Relaxed surfaces of Ta3GeC2 (P63/mmc)

Miller indices refer to the conventional cell with roughly a = 3.2 Å, c = 18.1 Å. A slab's termination, or an adsorbate's site, needn't be the most stable one. Unless it was free, the lattice is the bulk crystal's, which may come from another functional.

A (10-10) slab (16 C, 8 Ge and 24 Ta atoms), relaxed in r2SCAN with the first 32 atoms held:
48
Lattice="3.1467 0 0 0 18.2943 0 0 0 28.5258" pbc="T T F"
Ta 0 2.514 11.084
Ta 0 6.633 11.084
C 0 10.449 11.084
C 0 16.993 11.084
C 1.573 1.301 11.992
C 1.573 7.846 11.992
Ta 1.573 11.662 11.992
Ta 1.573 15.78 11.992
Ta 0 0 12.9
Ge 0 4.574 12.9
Ta 0 9.147 12.9
Ge 0 13.721 12.9
Ta 1.573 2.514 13.809
Ta 1.573 6.633 13.809
C 1.573 10.449 13.809
C 1.573 16.993 13.809
C 0 1.301 14.717
C 0 7.846 14.717
Ta 0 11.662 14.717
Ta 0 15.78 14.717
Ta 1.573 0 15.625
Ge 1.573 4.574 15.625
Ta 1.573 9.147 15.625
Ge 1.573 13.721 15.625
Ta 0 2.514 16.534
Ta 0 6.633 16.534
C 0 10.449 16.534
C 0 16.993 16.534
C 1.573 1.301 17.442
C 1.573 7.846 17.442
Ta 1.573 11.662 17.442
Ta 1.573 15.78 17.442
Ge 0 4.574 7.541
Ta 1.573 2.513 8.534
Ta 1.573 6.634 8.534
C 0 1.221 9.168
C 0 7.926 9.168
Ge 1.573 4.574 10.164
Ta 1.573 0.086 10.293
Ta 1.573 9.061 10.293
Ta 0 9.233 18.233
Ta 0 18.208 18.233
Ge 0 13.721 18.361
C 1.573 10.368 19.357
C 1.573 17.073 19.357
Ta 0 11.661 19.992
Ta 0 15.781 19.992
Ge 1.573 13.721 20.985

A (10-10) slab (16 C, 8 Ge and 24 Ta atoms), relaxed in r2SCAN with the first 24 atoms held:
48
Lattice="3.1467 0 0 0 18.2943 0 0 0 28.5258" pbc="T T F"
Ge 0 4.574 6.291
Ta 1.573 2.513 7.284
Ta 1.573 6.634 7.284
C 0 1.221 7.918
C 0 7.926 7.918
Ge 1.573 4.574 8.914
Ta 1.573 0.086 9.043
Ta 1.573 9.061 9.043
Ta 0 2.514 9.834
Ta 0 6.633 9.834
C 0 10.449 9.834
C 0 16.993 9.834
C 1.573 1.301 10.742
C 1.573 7.846 10.742
Ta 1.573 11.662 10.742
Ta 1.573 15.78 10.742
Ta 0 0 11.65
Ge 0 4.574 11.65
Ta 0 9.147 11.65
Ge 0 13.721 11.65
Ta 1.573 2.514 12.559
Ta 1.573 6.633 12.559
C 1.573 10.449 12.559
C 1.573 16.993 12.559
C 0 1.326 13.53
C 0 7.821 13.53
Ta 0 11.672 13.5
Ta 0 15.77 13.5
Ta 1.573 9.195 14.336
Ge 1.573 13.721 14.335
Ta 1.573 18.247 14.336
Ge 1.573 4.574 14.779
Ta 0 2.393 15.349
Ta 0 6.754 15.349
C 0 10.469 15.296
C 0 16.972 15.296
Ta 1.573 11.752 16.178
Ta 1.573 15.69 16.178
C 1.573 1.271 16.281
C 1.573 7.876 16.281
Ta 0 9.295 16.999
Ta 0 18.147 16.999
Ge 0 13.721 17.143
C 1.573 10.437 18.114
C 1.573 17.005 18.114
Ta 0 11.703 18.775
Ta 0 15.739 18.775
Ge 1.573 13.721 19.816

A (10-10) slab with O added as an adsorbate (32 C, 16 Ge, 1 O and 48 Ta atoms), relaxed in r2SCAN with the first 48 atoms held:
97
Lattice="6.2935 0 0 0 18.2943 0 0 0 28.5258" pbc="T T F"
Ge 0 4.574 6.291
Ge 3.147 4.574 6.291
Ta 1.573 2.513 7.284
Ta 4.72 2.513 7.284
Ta 1.573 6.634 7.284
Ta 4.72 6.634 7.284
C 0 1.221 7.918
C 3.147 1.221 7.918
C 0 7.926 7.918
C 3.147 7.926 7.918
Ge 1.573 4.574 8.914
Ge 4.72 4.574 8.914
Ta 1.573 0.086 9.043
Ta 4.72 0.086 9.043
Ta 1.573 9.061 9.043
Ta 4.72 9.061 9.043
Ta 0 2.514 9.834
Ta 3.147 2.514 9.834
Ta 0 6.633 9.834
Ta 3.147 6.633 9.834
C 0 10.449 9.834
C 3.147 10.449 9.834
C 0 16.993 9.834
C 3.147 16.993 9.834
C 1.573 1.301 10.742
C 4.72 1.301 10.742
C 1.573 7.846 10.742
C 4.72 7.846 10.742
Ta 1.573 11.662 10.742
Ta 4.72 11.662 10.742
Ta 1.573 15.78 10.742
Ta 4.72 15.78 10.742
Ta 0 0 11.65
Ta 3.147 0 11.65
Ge 0 4.574 11.65
Ge 3.147 4.574 11.65
Ta 0 9.147 11.65
Ta 3.147 9.147 11.65
Ge 0 13.721 11.65
Ge 3.147 13.721 11.65
Ta 1.573 2.514 12.559
Ta 4.72 2.514 12.559
Ta 1.573 6.633 12.559
Ta 4.72 6.633 12.559
C 1.573 10.449 12.559
C 4.72 10.449 12.559
C 1.573 16.993 12.559
C 4.72 16.993 12.559
C 0 1.322 13.533
C 3.147 1.319 13.527
C 0 7.821 13.525
C 3.147 7.819 13.525
Ta 0 11.669 13.503
Ta 3.147 11.681 13.508
Ta 0 15.768 13.52
Ta 3.147 15.771 13.511
Ta 1.577 9.189 14.33
Ta 4.716 9.188 14.33
Ta 1.577 18.239 14.339
Ta 4.716 18.239 14.339
Ge 1.565 13.716 14.372
Ge 4.729 13.716 14.372
Ge 1.572 4.574 14.762
Ge 4.722 4.574 14.763
Ta 0 2.409 15.336
Ta 3.147 2.415 15.326
Ta 0 6.741 15.332
Ta 3.147 6.745 15.338
C 0 10.445 15.282
C 3.147 10.459 15.291
C 0 16.98 15.313
C 3.147 16.994 15.29
Ta 1.564 11.718 16.167
Ta 4.729 11.718 16.167
Ta 1.599 15.729 16.181
Ta 4.695 15.729 16.181
C 1.573 1.291 16.263
C 4.721 1.291 16.264
C 1.575 7.858 16.269
C 4.72 7.858 16.27
Ta 0 9.26 16.987
Ta 3.147 9.283 16.998
Ta 0 18.173 17.004
Ta 3.147 18.183 16.992
Ge 3.147 13.73 17.104
Ge 0 13.779 17.257
C 1.595 10.406 18.103
C 4.699 10.406 18.103
C 1.59 17.033 18.072
C 4.704 17.033 18.072
Ta 0 11.624 18.739
Ta 3.147 11.754 18.719
Ta 3.147 15.727 18.711
Ta 0.001 16.158 19.273
Ge 1.382 13.741 19.746
Ge 4.912 13.741 19.746
O 0.001 17.032 20.766

A (10-10) slab with O added as an adsorbate (32 C, 16 Ge, 1 O and 48 Ta atoms), relaxed in r2SCAN with the first 48 atoms held:
97
Lattice="6.2935 0 0 0 18.2943 0 0 0 28.5258" pbc="T T F"
Ge 0 4.574 6.291
Ge 3.147 4.574 6.291
Ta 1.573 2.513 7.284
Ta 4.72 2.513 7.284
Ta 1.573 6.634 7.284
Ta 4.72 6.634 7.284
C 0 1.221 7.918
C 3.147 1.221 7.918
C 0 7.926 7.918
C 3.147 7.926 7.918
Ge 1.573 4.574 8.914
Ge 4.72 4.574 8.914
Ta 1.573 0.086 9.043
Ta 4.72 0.086 9.043
Ta 1.573 9.061 9.043
Ta 4.72 9.061 9.043
Ta 0 2.514 9.834
Ta 3.147 2.514 9.834
Ta 0 6.633 9.834
Ta 3.147 6.633 9.834
C 0 10.449 9.834
C 3.147 10.449 9.834
C 0 16.993 9.834
C 3.147 16.993 9.834
C 1.573 1.301 10.742
C 4.72 1.301 10.742
C 1.573 7.846 10.742
C 4.72 7.846 10.742
Ta 1.573 11.662 10.742
Ta 4.72 11.662 10.742
Ta 1.573 15.78 10.742
Ta 4.72 15.78 10.742
Ta 0 0 11.65
Ta 3.147 0 11.65
Ge 0 4.574 11.65
Ge 3.147 4.574 11.65
Ta 0 9.147 11.65
Ta 3.147 9.147 11.65
Ge 0 13.721 11.65
Ge 3.147 13.721 11.65
Ta 1.573 2.514 12.559
Ta 4.72 2.514 12.559
Ta 1.573 6.633 12.559
Ta 4.72 6.633 12.559
C 1.573 10.449 12.559
C 4.72 10.449 12.559
C 1.573 16.993 12.559
C 4.72 16.993 12.559
C 3.147 1.324 13.532
C 6.293 1.324 13.532
C 0.002 7.822 13.531
C 3.145 7.822 13.531
Ta 3.148 11.672 13.506
Ta 6.292 11.672 13.506
Ta 3.147 15.769 13.5
Ta 6.293 15.769 13.5
Ta 1.573 9.2 14.333
Ta 4.72 9.19 14.332
Ge 1.573 13.722 14.336
Ge 4.72 13.722 14.328
Ta 1.573 18.245 14.338
Ta 4.72 18.245 14.336
Ge 1.573 4.569 14.789
Ge 4.72 4.571 14.769
Ta 0.001 2.398 15.344
Ta 3.146 2.398 15.344
Ta 3.147 6.75 15.346
Ta 6.293 6.751 15.346
C 0.006 10.466 15.295
C 3.141 10.466 15.295
C 0.001 16.971 15.294
C 3.145 16.971 15.293
Ta 4.72 11.754 16.144
Ta 1.573 11.759 16.195
Ta 1.574 15.673 16.18
Ta 4.72 15.69 16.165
C 1.573 1.268 16.276
C 4.72 1.273 16.274
C 1.573 7.876 16.268
C 4.72 7.869 16.281
Ta 3.159 9.295 16.995
Ta 6.281 9.295 16.995
Ta 0.003 18.146 16.996
Ta 3.143 18.146 16.996
Ge 3.155 13.713 17.173
Ge 6.285 13.713 17.172
C 1.573 10.425 18.034
C 4.72 10.447 18.136
C 1.573 16.985 18.071
C 4.72 17.021 18.115
Ta 0.043 11.725 18.788
Ta 3.104 11.724 18.788
Ta 3.155 15.721 18.773
Ta 6.284 15.72 18.773
Ge 4.719 13.781 19.829
O 1.572 12.29 20.097
Ge 1.572 14.202 20.437

A (10-10) slab (32 C, 16 Ge and 48 Ta atoms), relaxed in r2SCAN with the first 48 atoms held:
96
Lattice="6.2935 0 0 0 18.2943 0 0 0 28.5258" pbc="T T F"
Ge 0 4.574 6.291
Ge 3.147 4.574 6.291
Ta 1.573 2.513 7.284
Ta 4.72 2.513 7.284
Ta 1.573 6.634 7.284
Ta 4.72 6.634 7.284
C 0 1.221 7.918
C 3.147 1.221 7.918
C 0 7.926 7.918
C 3.147 7.926 7.918
Ge 1.573 4.574 8.914
Ge 4.72 4.574 8.914
Ta 1.573 0.086 9.043
Ta 4.72 0.086 9.043
Ta 1.573 9.061 9.043
Ta 4.72 9.061 9.043
Ta 0 2.514 9.834
Ta 3.147 2.514 9.834
Ta 0 6.633 9.834
Ta 3.147 6.633 9.834
C 0 10.449 9.834
C 3.147 10.449 9.834
C 0 16.993 9.834
C 3.147 16.993 9.834
C 1.573 1.301 10.742
C 4.72 1.301 10.742
C 1.573 7.846 10.742
C 4.72 7.846 10.742
Ta 1.573 11.662 10.742
Ta 4.72 11.662 10.742
Ta 1.573 15.78 10.742
Ta 4.72 15.78 10.742
Ta 0 0 11.65
Ta 3.147 0 11.65
Ge 0 4.574 11.65
Ge 3.147 4.574 11.65
Ta 0 9.147 11.65
Ta 3.147 9.147 11.65
Ge 0 13.721 11.65
Ge 3.147 13.721 11.65
Ta 1.573 2.514 12.559
Ta 4.72 2.514 12.559
Ta 1.573 6.633 12.559
Ta 4.72 6.633 12.559
C 1.573 10.449 12.559
C 4.72 10.449 12.559
C 1.573 16.993 12.559
C 4.72 16.993 12.559
C 0 1.324 13.533
C 3.147 1.324 13.532
C 0 7.823 13.533
C 3.147 7.823 13.533
Ta 0 11.674 13.502
Ta 3.147 11.674 13.502
Ta 0 15.767 13.502
Ta 3.147 15.767 13.502
Ta 1.574 9.198 14.337
Ta 4.72 9.198 14.337
Ge 1.573 13.721 14.327
Ge 4.72 13.721 14.327
Ta 1.573 18.244 14.337
Ta 4.72 18.244 14.336
Ge 1.574 4.574 14.785
Ge 4.72 4.574 14.786
Ta 0 2.393 15.348
Ta 3.147 2.393 15.347
Ta 0 6.755 15.348
Ta 3.147 6.755 15.348
C 0 10.471 15.297
C 3.147 10.472 15.297
C 0 16.97 15.297
C 3.147 16.971 15.296
Ta 1.573 11.759 16.176
Ta 4.72 11.759 16.176
Ta 1.574 15.684 16.176
Ta 4.72 15.683 16.176
C 1.574 1.266 16.28
C 4.72 1.266 16.281
C 1.574 7.883 16.28
C 4.721 7.882 16.282
Ta 0 9.301 17.001
Ta 3.147 9.3 17
Ta 0 18.142 16.999
Ta 3.147 18.143 16.999
Ge 0 13.723 17.135
Ge 3.147 13.722 17.135
C 1.574 10.446 18.112
C 4.72 10.446 18.113
C 1.574 16.997 18.111
C 4.721 16.997 18.112
Ta 0 11.721 18.777
Ta 3.147 11.72 18.777
Ta 0.001 15.724 18.779
Ta 3.147 15.724 18.777
Ge 1.575 13.722 19.827
Ge 4.719 13.723 19.827
